Relaxed point defects in AgAu2Sc3O6 (Cmcm)

Each is one defect in a periodic cell, named by the atoms that it adds and removes. Nearby atoms may have rearranged, and its site needn't be the most stable one. Unless it was free, the lattice is the bulk crystal's, which may come from another functional.

Sc in place of one O atom (Ag6Au12O35Sc19, charge +1), loosely relaxed in r2SCAN:
72
Lattice="-9.6595 0 0 -4.8297 8.3699 0 0 0 -12.2829" pbc="T T T"
Sc -9.661 0.053 -12.26
Sc -3.193 0.052 -12.274
Sc -11.224 2.843 -12.268
Sc -8.078 2.845 -12.154
Sc -4.775 2.852 -12.164
O -9.67 1.88 -11.257
O -4.796 4.737 -11.298
O -8.034 4.759 -11.255
O -9.578 7.449 -11.256
O -3.163 1.891 -11.223
O -11.256 4.728 -11.247
O -6.429 7.474 -11.249
O -12.955 7.424 -11.143
Sc -11.229 8.334 -10.654
Au -6.407 2.345 -9.713
Ag -9.697 1.895 -9.177
Au -3.228 1.887 -9.189
Au -8.024 4.645 -9.213
Au -11.277 4.688 -9.2
Ag -4.79 4.661 -9.188
Au -6.405 7.472 -9.205
Ag -9.21 7.159 -9.122
Au -13.116 7.295 -9.079
O -6.485 1.886 -7.184
O -3.23 1.872 -7.169
O -11.321 4.648 -7.167
O -8.054 4.661 -7.186
O -6.475 7.438 -7.174
O -9.711 1.846 -7.111
O -4.86 4.65 -7.104
O -12.943 7.412 -7.095
O -9.677 7.422 -7.098
Sc -6.446 0.045 -6.216
Sc -8.076 2.777 -6.187
Sc -4.903 2.77 -6.192
Sc -3.278 -0.001 -6.139
Sc -0.049 0.001 -6.113
Sc -1.616 2.798 -6.118
Sc -9.693 5.57 -6.131
Sc -6.448 5.569 -6.096
Sc -3.283 5.561 -6.075
O -8.089 0.931 -5.166
O -4.86 0.939 -5.204
O -1.66 0.927 -5.081
O -9.681 3.734 -5.148
O -6.482 3.717 -5.063
O -3.248 3.7 -5.07
O -11.302 6.501 -5.149
O -8.067 6.503 -5.098
O -4.881 6.517 -5.125
Au -8.234 1.068 -3.158
Ag -4.503 1.147 -3.168
Au -1.593 0.949 -3.054
Au -11.281 6.398 -3.143
Au -8.039 6.535 -3.074
Ag -4.859 6.534 -3.054
Au -6.451 3.684 -3.015
Ag -9.631 3.763 -3.049
Au -3.213 3.766 -3.038
Sc -6.395 0.164 -1.255
O -8.16 1.086 -1.085
O -11.265 6.499 -1.087
O -1.589 0.976 -1.016
O -4.67 1.106 -1.043
O -3.208 3.752 -0.988
O -8.027 6.566 -1.037
O -4.799 6.59 -0.975
O -6.433 3.652 -0.934
O -9.614 3.762 -0.931
Sc -12.887 5.621 -0.012
Sc -9.637 5.622 -0.025
Sc -6.393 5.618 -0.034

Sc in place of one O atom (Ag6Au12O35Sc19, charge +3), loosely relaxed in r2SCAN:
72
Lattice="-9.6595 0 0 -4.8297 8.3699 0 0 0 -12.2829" pbc="T T T"
Sc -8.118 2.776 -12.235
O -4.786 4.544 -11.408
O -9.686 1.787 -11.3
O -3.233 1.862 -11.33
O -11.286 4.606 -11.307
O -12.867 7.312 -11.305
O -9.636 7.35 -11.301
O -6.434 7.402 -11.25
O -8.028 4.622 -11.206
Au -6.095 1.888 -10.217
Au -3.365 1.874 -9.294
Ag -10.308 2.078 -9.277
Ag -4.861 4.581 -9.312
Au -11.296 4.705 -9.289
Au -12.879 7.207 -9.298
Au -8.018 4.558 -9.17
Ag -9.666 7.466 -9.21
Au -6.422 7.454 -9.225
Sc -7.881 1.271 -8.316
O -3.223 1.9 -7.264
O -11.259 4.707 -7.265
O -12.819 7.749 -7.281
O -9.462 1.871 -7.189
O -4.823 4.669 -7.222
O -6.399 7.522 -7.193
O -8.014 4.587 -7.135
O -9.704 7.509 -7.108
O -6.566 1.875 -7.035
Sc -3.232 0.037 -6.194
Sc -11.243 2.849 -6.227
Sc -4.824 2.832 -6.222
Sc -12.888 5.606 -6.243
Sc -9.637 5.625 -6.217
Sc -6.4 5.63 -6.23
Sc -0.027 0.03 -5.984
Sc -6.353 0.03 -5.874
Sc -8.027 2.898 -5.75
O -1.621 1.024 -5.157
O -9.739 3.792 -5.162
O -3.191 3.771 -5.243
O -8.019 6.536 -5.163
O -4.778 6.531 -5.232
O -4.751 1.024 -5.148
O -6.338 3.823 -5.068
O -11.297 6.475 -5.146
O -8.067 0.932 -4.978
Au -3.18 3.734 -3.21
Ag -4.764 0.914 -3.052
Au -1.618 0.931 -3.105
Ag -9.719 3.77 -3.061
Au -11.272 6.481 -3.11
Au -8.029 6.5 -3.106
Ag -4.84 6.494 -3.121
Au -6.42 3.714 -3.036
Au -8.02 0.928 -2.947
O -3.121 3.685 -1.18
O -1.619 0.865 -1.068
O -11.233 6.443 -1.077
O -8.025 6.453 -1.058
O -4.87 0.881 -0.954
O -6.489 3.625 -0.999
O -9.613 3.673 -0.969
O -4.843 6.479 -1.022
O -7.973 0.911 -0.912
Sc -4.713 2.811 -0.303
Sc -11.228 2.729 -0.055
Sc -3.236 5.523 -0.097
Sc -11.227 8.211 -0.054
Sc -9.625 5.526 -0.005
Sc -6.408 5.536 -0.005
Sc -8.062 8.31 -0.005
Sc -4.834 8.313 -0.035

Sc in place of one O atom (Ag6Au12O35Sc19, charge +5), loosely relaxed in r2SCAN:
72
Lattice="-9.6595 0 0 -4.8297 8.3699 0 0 0 -12.2829" pbc="T T T"
Sc -9.546 5.594 -12.261
Sc -9.527 0.023 -12.16
O -4.695 4.655 -11.38
O -3.208 1.908 -11.308
O -11.204 4.663 -11.262
O -12.67 7.409 -11.26
O -9.585 7.45 -11.345
O -7.942 4.705 -11.229
O -6.386 7.476 -11.224
O -9.141 1.737 -10.875
Au -6.056 2.624 -9.953
Ag -10.694 1.977 -9.356
Au -3.579 1.777 -9.306
Ag -4.664 4.864 -9.267
Au -12.749 7.27 -9.253
Au -8.002 4.605 -9.209
Au -11.269 4.674 -9.246
Ag -9.601 7.363 -9.244
Au -6.455 7.448 -9.204
Sc -8.121 1.487 -8.663
O -9.557 1.78 -7.283
O -3.346 1.782 -7.286
O -6.738 1.781 -7.233
O -8.076 4.536 -7.188
O -11.34 4.605 -7.239
O -4.885 4.615 -7.206
O -9.718 7.38 -7.153
O -6.495 7.429 -7.188
O -12.926 7.463 -7.242
Sc -4.933 2.737 -6.265
Sc -1.668 2.744 -6.207
Sc -9.712 5.528 -6.192
Sc -6.469 5.545 -6.184
Sc -3.309 5.523 -6.158
Sc -11.295 8.305 -6.102
Sc -8.148 8.315 -6.123
Sc -4.899 8.299 -6.058
Sc -8.112 2.763 -5.864
O -4.905 0.935 -5.216
O -3.295 3.625 -5.205
O -9.798 3.672 -5.176
O -11.342 6.433 -5.15
O -4.876 6.465 -5.177
O -1.667 0.925 -5.118
O -6.446 3.694 -5.091
O -8.095 6.438 -5.126
O -8.115 0.842 -5.02
Au -3.181 3.668 -3.182
Au -1.547 0.943 -3.051
Ag -4.863 0.966 -3.118
Ag -9.69 3.701 -3.056
Au -6.43 3.699 -3.058
Au -11.246 6.454 -3.136
Au -8.019 6.463 -3.097
Ag -4.816 6.563 -3.069
Au -8.016 0.927 -2.992
O -3.028 3.751 -1.146
O -11.147 6.456 -1.112
O -7.95 6.512 -1.063
O -4.789 0.983 -1
O -1.459 0.974 -0.973
O -6.398 3.704 -1.008
O -4.728 6.611 -0.957
O -7.93 0.979 -0.94
O -9.576 3.686 -0.917
Sc -4.647 2.891 -0.278
Sc -11.138 8.244 -0.199
Sc -3.155 0.012 -0.059
Sc -12.806 5.613 -0.063
Sc -11.21 2.84 -0.046
Sc -8.03 2.846 -0.003
Sc -6.315 5.636 -0.029

Sc in place of one O atom (Ag6Au12O35Sc19, charge -1), loosely relaxed in r2SCAN:
72
Lattice="-9.6595 0 0 -4.8297 8.3699 0 0 0 -12.2829" pbc="T T T"
Sc -11.301 2.859 -12.21
Sc -6.457 0.155 -12.103
O -6.297 2.271 -12.014
O -4.93 4.352 -11.99
Sc -6.442 5.721 -12.023
O -9.638 1.963 -11.376
O -8.086 4.61 -11.385
O -11.354 4.739 -11.286
O -12.941 7.43 -11.292
O -9.658 7.457 -11.34
O -3.369 1.984 -11.228
O -6.515 7.648 -11.213
Sc -5.137 2.965 -10.517
Au -6.599 1.193 -9.324
Ag -9.504 1.902 -9.257
Au -7.98 4.603 -9.286
Au -3.082 1.819 -9.167
Au -11.309 4.681 -9.246
Ag -5.136 5.233 -9.177
Au -12.96 7.31 -9.227
Ag -9.625 7.335 -9.228
Au -6.526 7.604 -9.172
O -9.625 1.809 -7.151
O -3.183 1.821 -7.163
O -8.037 4.645 -7.214
O -11.264 4.651 -7.211
O -12.874 7.404 -7.177
O -9.63 7.397 -7.118
O -6.447 7.442 -7.149
O -6.436 1.847 -7.035
O -4.808 4.62 -7.024
Sc -6.406 0.003 -6.17
Sc -11.211 2.763 -6.223
Sc -9.644 5.556 -6.174
Sc -8.01 2.773 -6.138
Sc -4.887 2.792 -6.105
Sc -6.402 5.517 -6.09
Sc -3.244 5.556 -6.139
Sc -14.474 8.348 -6.133
Sc -8.053 8.34 -6.119
O -4.796 0.895 -5.177
O -9.662 3.716 -5.194
O -3.145 3.675 -5.18
O -8.049 0.881 -5.099
O -1.596 0.92 -5.102
O -6.478 3.728 -5.108
O -11.265 6.479 -5.103
O -8.043 6.47 -5.072
O -4.823 6.521 -5.125
Ag -4.794 0.612 -3.165
Au -3.049 3.759 -3.204
Au -8.061 0.907 -3.078
Au -1.626 0.946 -3.068
Ag -9.716 3.765 -3.125
Au -11.317 6.532 -3.071
Au -8.01 6.484 -3.032
Ag -4.927 6.512 -3.033
Au -6.777 3.806 -2.728
Sc -4.916 2.869 -1.157
O -3.027 3.758 -1.206
O -4.803 0.833 -1.133
O -9.811 3.82 -1.05
O -8.103 0.885 -1.043
O -1.672 1.018 -1.024
O -11.332 6.611 -1.036
O -8.009 6.557 -0.985
O -4.939 6.626 -0.935
Sc -8.178 2.851 -0.28
Sc -3.289 5.638 -0.121
Sc -9.712 5.656 -0.07
Sc -9.692 0.075 -0.004
Sc -3.284 0.066 -0.039

Sc in place of one O atom (Ag6Au12O35Sc19, charge -3), loosely relaxed in r2SCAN:
72
Lattice="-9.6595 0 0 -4.8297 8.3699 0 0 0 -12.2829" pbc="T T T"
Sc -3.052 0.087 -12.223
Sc -7.892 3.016 -12.21
Sc -11.03 2.871 -12.088
Sc -12.761 5.768 -11.954
O -6.187 7.598 -11.615
O -12.754 7.817 -11.574
O -9.385 1.713 -11.471
O -4.741 4.663 -11.368
O -7.839 4.893 -11.398
O -9.519 7.506 -11.361
O -3.088 1.98 -11.252
O -11.052 4.764 -11.174
Au -5.947 1.857 -10.307
Sc -8.346 0.719 -10.06
Ag -10.065 7.555 -9.268
Au -3.335 1.844 -9.207
Au -7.949 3.454 -9.201
Ag -5.141 4.308 -9.203
Au -13.115 6.536 -9.159
Au -11.2 4.741 -9.14
Au -5.749 8.027 -9.06
Ag -10.358 2.291 -9.034
O -3.347 1.833 -7.168
O -11.408 4.565 -7.116
O -8.17 4.632 -7.074
O -4.957 4.577 -7.057
O -6.651 7.32 -7.056
O -9.837 7.378 -7.149
O -6.546 1.757 -7.047
O -9.821 1.806 -6.9
O -12.974 7.406 -6.924
Sc -8.17 2.737 -6.21
Sc -9.767 5.511 -6.159
Sc -8.216 8.285 -6.212
Sc -5.004 2.707 -6.146
Sc -6.59 5.516 -6.124
Sc -3.385 5.553 -6.08
Sc -11.399 8.337 -6.061
Sc -4.988 8.279 -6.149
Sc -1.706 2.731 -5.97
O -1.819 0.836 -5.074
O -8.202 0.889 -5.058
O -4.9 0.871 -5.125
O -6.573 3.648 -5.062
O -9.786 3.717 -5.081
O -4.99 6.432 -5.098
O -8.224 6.472 -5.093
O -3.354 3.665 -5.009
O -11.36 6.407 -5.037
Au -7.961 1.039 -3.1
Ag -4.75 0.971 -3.092
Au -1.681 1.011 -3.085
Au -6.422 3.707 -3.062
Ag -4.741 6.387 -3.085
Au -8.087 6.557 -3.099
Ag -9.623 3.751 -3.012
Au -3.139 3.77 -2.988
Au -11.257 6.463 -3.03
O -7.736 1.223 -1.124
O -1.568 1.198 -1.087
O -4.541 6.481 -1.063
O -7.94 6.659 -1.106
O -4.617 1.073 -1.034
O -6.276 3.762 -1.042
O -2.894 3.893 -0.952
O -11.155 6.504 -1.004
O -9.512 3.779 -0.913
Sc -9.529 0.093 -0.541
Sc -6.216 0.048 -0.278
Sc -4.532 2.972 -0.243
Sc -6.262 5.722 -0.059
Sc -9.457 5.676 -0.015

Sc in place of one O atom (Ag6Au12O35Sc19, charge +2, atomic moments summing to 0.7 μB), loosely relaxed in r2SCAN:
72
Lattice="-9.6595 0 0 -4.8297 8.3699 0 0 0 -12.2829" pbc="T T T"
Sc -6.404 5.544 -12.269
Sc -8.115 2.781 -12.246
O -9.672 1.78 -11.389
O -4.773 4.559 -11.41
O -3.214 1.87 -11.345
O -11.285 4.624 -11.328
O -12.873 7.315 -11.305
O -9.616 7.349 -11.298
O -6.421 7.415 -11.253
O -8.029 4.626 -11.216
Au -6.103 1.895 -10.183
Au -3.366 1.849 -9.304
Ag -10.347 2.164 -9.331
Ag -4.865 4.58 -9.308
Au -11.3 4.747 -9.301
Au -12.878 7.207 -9.291
Au -8.037 4.514 -9.168
Ag -9.677 7.48 -9.198
Au -6.396 7.484 -9.217
Sc -7.946 1.288 -8.305
O -3.276 1.87 -7.267
O -11.265 4.753 -7.271
O -12.833 7.73 -7.268
O -4.828 4.656 -7.212
O -6.396 7.522 -7.175
O -9.407 1.834 -7.061
O -8.026 4.572 -7.123
O -9.699 7.495 -7.091
O -6.571 1.864 -7.033
Sc -11.227 2.827 -6.372
Sc -3.234 0.032 -6.184
Sc -4.832 2.82 -6.204
Sc -9.642 5.613 -6.199
Sc -6.408 5.617 -6.245
Sc -3.231 5.599 -6.233
Sc -6.352 0.024 -5.899
Sc -0.031 0.025 -5.938
Sc -8.042 2.874 -5.722
O -3.167 3.744 -5.268
O -1.639 1.04 -5.17
O -9.768 3.778 -5.181
O -8.016 6.525 -5.154
O -4.787 6.505 -5.218
O -4.76 1.01 -5.13
O -6.339 3.819 -5.061
O -11.304 6.475 -5.135
O -8.041 0.901 -4.945
Au -3.172 3.721 -3.232
Au -1.63 0.942 -3.124
Ag -9.748 3.78 -3.089
Au -11.268 6.488 -3.103
Au -8.017 6.501 -3.103
Ag -4.84 6.472 -3.119
Ag -4.778 0.913 -3.035
Au -6.415 3.72 -3.033
Au -7.982 0.908 -2.93
O -3.129 3.688 -1.193
O -1.629 0.865 -1.091
O -11.227 6.47 -1.072
O -8.012 6.462 -1.057
O -6.476 3.638 -0.999
O -9.607 3.697 -0.999
O -4.844 6.477 -1.03
O -7.934 0.907 -0.908
O -4.87 0.887 -0.938
Sc -4.712 2.815 -0.281
Sc -11.213 2.737 -0.069
Sc -3.229 5.534 -0.115
Sc -4.826 8.325 -0.052
Sc -9.618 5.534 -0.009
Sc -11.219 8.222 -0.004
Sc -8.052 8.319 0

Sc in place of one O atom (Ag6Au12O35Sc19, charge -2, atomic moments summing to 0.7 μB), loosely relaxed in r2SCAN:
72
Lattice="-9.6595 0 0 -4.8297 8.3699 0 0 0 -12.2829" pbc="T T T"
Sc -3.06 0.094 -12.248
Sc -7.919 3.023 -12.238
Sc -11.056 2.882 -12.132
Sc -12.763 5.769 -11.962
O -6.205 7.604 -11.595
O -9.419 1.721 -11.455
O -12.752 7.829 -11.54
O -7.851 4.886 -11.381
O -9.533 7.539 -11.359
O -3.085 1.976 -11.25
O -4.749 4.677 -11.331
O -11.05 4.767 -11.173
Au -5.99 1.931 -10.176
Sc -8.369 0.731 -10.052
Ag -9.972 7.568 -9.258
Au -3.362 1.833 -9.223
Au -8.045 3.507 -9.207
Ag -5.15 4.426 -9.201
Au -11.133 4.736 -9.144
Au -13.014 6.523 -9.143
Au -5.704 7.882 -9.074
Ag -10.413 2.213 -9.03
O -3.341 1.816 -7.186
O -6.545 1.761 -7.086
O -11.387 4.56 -7.133
O -8.159 4.621 -7.106
O -4.952 4.567 -7.083
O -6.643 7.325 -7.063
O -9.823 7.37 -7.148
O -9.812 1.78 -6.925
O -12.966 7.397 -6.94
Sc -8.166 2.729 -6.206
Sc -4.997 2.701 -6.15
Sc -9.754 5.506 -6.156
Sc -8.21 8.279 -6.196
Sc -6.582 5.511 -6.133
Sc -3.369 5.54 -6.081
Sc -11.389 8.332 -6.078
Sc -4.977 8.268 -6.131
Sc -1.697 2.723 -5.98
O -1.807 0.832 -5.078
O -8.186 0.883 -5.059
O -4.906 0.873 -5.129
O -6.567 3.643 -5.067
O -9.774 3.7 -5.094
O -4.978 6.414 -5.107
O -8.207 6.455 -5.092
O -3.345 3.653 -5.023
O -11.355 6.404 -5.045
Au -7.957 1.038 -3.097
Ag -4.757 0.984 -3.088
Au -1.674 1.008 -3.092
Au -6.42 3.71 -3.061
Ag -4.747 6.393 -3.082
Au -8.076 6.548 -3.097
Ag -9.625 3.76 -3.022
Au -3.143 3.773 -2.998
Au -11.257 6.47 -3.036
O -7.75 1.22 -1.116
O -1.57 1.192 -1.097
O -7.942 6.656 -1.1
O -4.644 1.094 -1.017
O -6.282 3.764 -1.031
O -2.924 3.901 -0.954
O -11.163 6.517 -1.007
O -4.552 6.486 -1.048
O -9.524 3.799 -0.918
Sc -9.54 0.095 -0.532
Sc -6.228 0.043 -0.277
Sc -4.546 2.982 -0.205
Sc -6.271 5.729 -0.054
Sc -9.466 5.694 -0.003

Sc in place of one O atom (Ag6Au12O35Sc19, charge -4, atomic moments summing to 0.7 μB), loosely relaxed in r2SCAN:
72
Lattice="-9.6595 0 0 -4.8297 8.3699 0 0 0 -12.2829" pbc="T T T"
Sc -9.429 5.69 -12.275
Sc -3.043 0.085 -12.227
Sc -7.867 3.011 -12.216
Sc -11.015 2.874 -12.094
Sc -12.742 5.762 -11.991
O -6.168 7.605 -11.623
O -12.783 7.797 -11.594
O -9.368 1.725 -11.489
O -4.707 4.696 -11.395
O -7.815 4.882 -11.395
O -9.45 7.498 -11.378
O -3.07 1.98 -11.25
O -11.041 4.766 -11.176
Au -5.965 1.835 -10.351
Sc -8.341 0.69 -10.058
Au -3.353 1.838 -9.21
Au -7.934 3.421 -9.179
Ag -5.193 4.266 -9.224
Au -13.198 6.484 -9.165
Ag -10.566 7.688 -9.224
Au -11.193 4.749 -9.139
Au -5.775 8.033 -9.082
Ag -10.356 2.298 -9.048
O -3.349 1.837 -7.161
O -11.404 4.567 -7.108
O -8.173 4.628 -7.066
O -4.952 4.572 -7.051
O -9.811 7.355 -7.107
O -6.545 1.779 -7.01
O -6.652 7.319 -7.049
O -9.819 1.811 -6.902
O -12.975 7.403 -6.919
Sc -8.171 2.739 -6.191
Sc -8.221 8.279 -6.216
Sc -4.989 8.278 -6.169
Sc -5.001 2.711 -6.132
Sc -9.762 5.519 -6.148
Sc -6.588 5.513 -6.137
Sc -3.385 5.554 -6.087
Sc -11.385 8.336 -6.085
Sc -1.705 2.731 -5.977
O -1.813 0.837 -5.078
O -8.203 0.88 -5.059
O -4.895 0.871 -5.114
O -9.788 3.709 -5.066
O -6.572 3.661 -5.054
O -4.993 6.434 -5.109
O -8.208 6.464 -5.084
O -3.348 3.668 -5.005
O -11.368 6.407 -5.03
Au -7.947 1.033 -3.102
Ag -4.749 0.963 -3.084
Au -1.672 1.015 -3.091
Au -6.411 3.718 -3.06
Ag -4.742 6.397 -3.102
Au -8.058 6.544 -3.097
Ag -9.618 3.754 -3.003
Au -3.129 3.771 -2.984
Au -11.249 6.47 -3.024
O -7.7 1.208 -1.13
O -1.552 1.205 -1.099
O -4.537 6.488 -1.091
O -7.899 6.644 -1.112
O -4.609 1.071 -1.034
O -6.26 3.773 -1.049
O -2.878 3.888 -0.954
O -11.128 6.512 -1.001
O -9.498 3.788 -0.916
Sc -9.508 0.101 -0.558
Sc -6.18 0.043 -0.202
Sc -4.539 2.968 -0.217
Sc -6.24 5.726 -0.052

Sc in place of one Ag atom (Ag5Au12O36Sc19, charge +1, atomic moments summing to 0.6 μB), relaxed in r2SCAN:
72
Lattice="-9.6595 0 0 -4.8297 8.3699 0 0 0 -12.2829" pbc="T T T"
Sc -4.832 2.79 -12.274
Sc -6.415 5.58 -12.273
Sc -3.242 5.583 -12.271
O -6.463 1.867 -11.251
O -4.832 4.635 -11.298
O -11.277 4.652 -11.256
O -9.657 7.425 -11.31
O -12.869 7.453 -11.253
O -9.658 1.849 -11.223
O -3.201 1.865 -11.25
O -8.044 4.641 -11.243
O -6.444 7.457 -11.241
Sc -9.67 1.864 -9.214
Au -6.501 1.853 -9.214
Au -3.157 1.877 -9.214
Au -11.252 4.612 -9.213
Au -8.06 4.615 -9.214
Ag -4.806 4.636 -9.214
Ag -9.688 7.429 -9.215
Au -12.882 7.496 -9.213
Au -6.42 7.486 -9.213
O -9.659 1.85 -7.205
O -6.464 1.869 -7.178
O -3.201 1.866 -7.177
O -8.044 4.643 -7.185
O -11.279 4.654 -7.172
O -12.872 7.455 -7.172
O -6.445 7.459 -7.186
O -4.832 4.638 -7.129
O -9.658 7.427 -7.119
Sc -4.832 2.791 -6.154
Sc -6.417 5.582 -6.154
Sc -3.243 5.584 -6.155
Sc -3.248 0.001 -6.134
Sc -11.265 2.802 -6.112
Sc -8.058 2.797 -6.099
Sc -9.665 5.584 -6.14
Sc -11.246 8.367 -6.141
Sc -4.827 8.357 -6.111
O -4.832 0.951 -5.173
O -9.661 3.721 -5.173
O -4.835 6.523 -5.173
O -8.049 0.93 -5.11
O -1.61 0.931 -5.112
O -6.45 3.719 -5.111
O -3.215 3.717 -5.111
O -11.285 6.502 -5.109
O -8.033 6.5 -5.113
Au -8.05 0.934 -3.073
Ag -4.831 0.945 -3.074
Au -1.607 0.927 -3.072
Ag -9.662 3.732 -3.074
Au -6.449 3.715 -3.073
Au -3.214 3.72 -3.072
Au -11.284 6.498 -3.072
Au -8.03 6.506 -3.072
Ag -4.83 6.506 -3.072
O -8.05 0.929 -1.035
O -1.609 0.931 -1.031
O -4.831 0.95 -0.974
O -9.661 3.72 -0.974
O -6.45 3.719 -1.034
O -3.215 3.717 -1.033
O -11.288 6.501 -1.035
O -8.032 6.5 -1.031
O -4.835 6.522 -0.971
Sc -3.248 0 -0.011
Sc -11.264 2.801 -0.032
Sc -8.057 2.796 -0.047
Sc -9.664 5.583 -0.006
Sc -11.245 8.367 -0.005
Sc -4.826 8.355 -0.031

Sc in place of one Au atom (Ag6Au11O36Sc19, charge +1, atomic moments summing to 0.7 μB), relaxed in r2SCAN:
72
Lattice="-9.6595 0 0 -4.8297 8.3699 0 0 0 -12.2829" pbc="T T T"
Sc -11.251 2.792 -12.279
Sc -9.656 5.58 -12.276
Sc -3.24 5.582 -12.278
O -9.658 1.852 -11.302
O -8.029 4.642 -11.25
O -4.829 4.628 -11.287
O -9.662 7.428 -11.308
O -6.45 1.864 -11.218
O -3.227 1.87 -11.249
O -11.282 4.658 -11.241
O -6.451 7.448 -11.244
O -12.851 7.47 -11.235
Sc -6.508 1.8 -9.214
Ag -9.665 1.908 -9.214
Au -3.321 1.855 -9.214
Au -7.991 4.557 -9.213
Ag -4.83 4.634 -9.214
Au -11.275 4.655 -9.214
Au -6.449 7.446 -9.214
Au -12.808 7.536 -9.213
Ag -9.63 7.461 -9.213
O -6.451 1.865 -7.21
O -3.227 1.871 -7.179
O -8.03 4.644 -7.176
O -11.282 4.66 -7.186
O -12.852 7.472 -7.191
O -6.451 7.451 -7.184
O -9.658 1.853 -7.125
O -4.829 4.63 -7.142
O -9.662 7.429 -7.118
Sc -3.242 -0.001 -6.141
Sc -0.006 0.007 -6.142
Sc -11.251 2.792 -6.148
Sc -8.08 2.795 -6.103
Sc -4.827 2.794 -6.105
Sc -9.656 5.581 -6.15
Sc -6.418 5.587 -6.143
Sc -3.24 5.583 -6.15
Sc -11.24 8.366 -6.094
O -4.825 0.946 -5.162
O -9.669 3.736 -5.17
O -4.823 6.524 -5.182
O -8.043 0.924 -5.107
O -1.623 0.931 -5.112
O -6.448 3.722 -5.108
O -3.211 3.725 -5.111
O -11.282 6.499 -5.11
O -8.038 6.501 -5.112
Au -8.042 0.926 -3.072
Ag -4.814 0.936 -3.073
Au -1.622 0.922 -3.072
Ag -9.682 3.74 -3.073
Au -6.447 3.715 -3.073
Au -3.209 3.727 -3.072
Au -11.282 6.493 -3.072
Au -8.035 6.503 -3.072
Ag -4.824 6.522 -3.073
O -8.044 0.924 -1.036
O -4.826 0.945 -0.983
O -1.623 0.93 -1.032
O -9.669 3.736 -0.976
O -6.449 3.721 -1.037
O -3.212 3.726 -1.033
O -11.282 6.499 -1.033
O -8.041 6.501 -1.032
O -4.823 6.524 -0.963
Sc -0.006 0.005 -0.001
Sc -8.08 2.795 -0.043
Sc -4.827 2.793 -0.04
Sc -6.418 5.585 -0.001
Sc -11.239 8.365 -0.048
Sc -8.072 8.368 -0.004

Au in place of one O atom (Ag6Au13O35Sc18, charge +1), loosely relaxed in r2SCAN:
72
Lattice="-9.6595 0 0 -4.8297 8.3699 0 0 0 -12.2829" pbc="T T T"
Sc -6.342 5.548 -12.227
Sc -11.228 2.785 -12.135
O -6.318 1.856 -11.331
O -7.946 4.602 -11.303
O -4.735 4.591 -11.349
O -12.783 7.344 -11.328
O -9.578 7.389 -11.335
O -6.359 7.415 -11.297
O -3.224 1.807 -11.237
O -11.236 4.697 -11.231
Au -8.93 1.484 -10.428
Au -6.397 1.883 -9.27
Au -8.036 4.628 -9.254
Ag -4.845 4.654 -9.254
Au -12.85 7.39 -9.272
Au -3.527 1.816 -9.202
Au -11.367 4.89 -9.195
Ag -9.591 7.389 -9.241
Au -6.426 7.465 -9.248
Ag -10.667 2.362 -8.9
O -6.511 1.901 -7.232
O -3.28 1.899 -7.165
O -11.343 4.685 -7.162
O -8.115 4.67 -7.219
O -4.878 4.658 -7.16
O -12.936 7.473 -7.231
O -6.504 7.503 -7.213
O -9.696 7.444 -7.149
O -9.746 1.887 -7.013
Sc -6.473 0.024 -6.209
Sc -8.142 2.816 -6.16
Sc -4.898 2.819 -6.161
Sc -6.478 5.613 -6.225
Sc -3.307 5.615 -6.168
Sc -3.302 0.023 -6.141
Sc -0.058 0.036 -6.144
Sc -9.713 5.612 -6.143
Sc -1.645 2.819 -5.994
O -4.905 0.964 -5.2
O -6.515 3.754 -5.159
O -4.899 6.543 -5.209
O -8.063 0.936 -5.134
O -1.697 0.921 -5.051
O -9.7 3.793 -5.123
O -3.301 3.761 -5.088
O -11.342 6.544 -5.14
O -8.077 6.522 -5.132
Au -8.029 0.923 -3.107
Ag -4.831 0.904 -3.118
Au -6.437 3.73 -3.141
Au -3.185 3.706 -3.061
Au -11.266 6.498 -3.11
Au -8.027 6.497 -3.096
Ag -4.849 6.482 -3.132
Au -1.6 0.94 -3.015
Ag -9.683 3.721 -3.02
O -7.98 0.895 -1.061
O -6.314 3.733 -1.112
O -11.183 6.463 -1.076
O -7.96 6.456 -1.054
O -4.751 0.889 -1.031
O -1.508 0.973 -0.953
O -3.054 3.633 -1.019
O -4.768 6.434 -1.048
O -9.64 3.616 -0.891
Sc -7.89 2.819 -0.233
Sc -4.761 8.229 -0.185
Sc -4.736 2.749 -0.072
Sc -12.814 5.53 -0.078
Sc -9.579 5.544 -0.008
Sc -11.158 8.323 -0.025
Sc -8.002 8.325 -0.043
